Relaxed crystal structures

AcAu2Cd4 (P42/mnm), relaxed in r2SCAN:
{"group": "P4_2/mnm", "cell": {"a": 8.485, "c": 4.541}, "sites": [["Ac", "2a", 0, 0, 0], ["Au", "4f", 0.2963, 0.2963, 0], ["Cd", "8i", 0.1553, 0.5925, 0]]}

AcAu2Cd4 (I4/mmm), relaxed in r2SCAN:
{"group": "I4/mmm", "cell": {"a": 7.439, "c": 5.698}, "sites": [["Ac", "2a", 0, 0, 0], ["Au", "4d", 0, 0.5, 0.25], ["Cd", "8h", 0.307, 0.307, 0]]}

Ti3CuO (Cmcm), relaxed in PBEsol:
{"group": "Cmcm", "cell": {"a": 3.049, "b": 10.26, "c": 8.129}, "sites": [["Ti", "4c", 0, 0.0465, 0.25], ["Ti", "8f", 0, 0.3708, 0.049], ["Cu", "4c", 0, 0.7471, 0.25], ["O", "4a", 0, 0, 0]]}

Mg2Au3 (I4/mmm), relaxed in r2SCAN:
{"group": "I4/mmm", "cell": {"a": 3.421, "c": 14.949}, "sites": [["Mg", "4e", 0, 0, 0.3949], ["Au", "2a", 0, 0, 0], ["Au", "4e", 0, 0, 0.1953]]}

LaMgIn5 (P4/mmm), relaxed in r2SCAN:
{"group": "P4/mmm", "cell": {"a": 4.969, "c": 7.638}, "sites": [["La", "1a", 0, 0, 0], ["Mg", "1b", 0, 0, 0.5], ["In", "1c", 0.5, 0.5, 0], ["In", "4i", 0, 0.5, 0.2938]]}
